Relaxed crystal structures

Y2PtO2 (P-3m1), relaxed in r2SCAN:
{"group": "P-3m1", "cell": {"a": 3.778, "c": 6.881}, "sites": [["Y", "2d", "1/3", "2/3", 0.2897], ["Pt", "1a", 0, 0, 0], ["O", "2d", "1/3", "2/3", 0.6256]]}

Y2O2Te (P-3m1), relaxed in HSE06:
{"group": "P-3m1", "cell": {"a": 3.892, "c": 7.188}, "sites": [["Y", "2d", "1/3", "2/3", 0.3059], ["Te", "1a", 0, 0, 0], ["O", "2d", "1/3", "2/3", 0.6187]]}

Am2O3 (P-3m1), relaxed in r2SCAN:
{"group": "P-3m1", "cell": {"a": 3.829, "c": 5.823}, "sites": [["Am", "2d", "1/3", "2/3", 0.2405], ["O", "1a", 0, 0, 0], ["O", "2d", "1/3", "2/3", 0.6487]]}
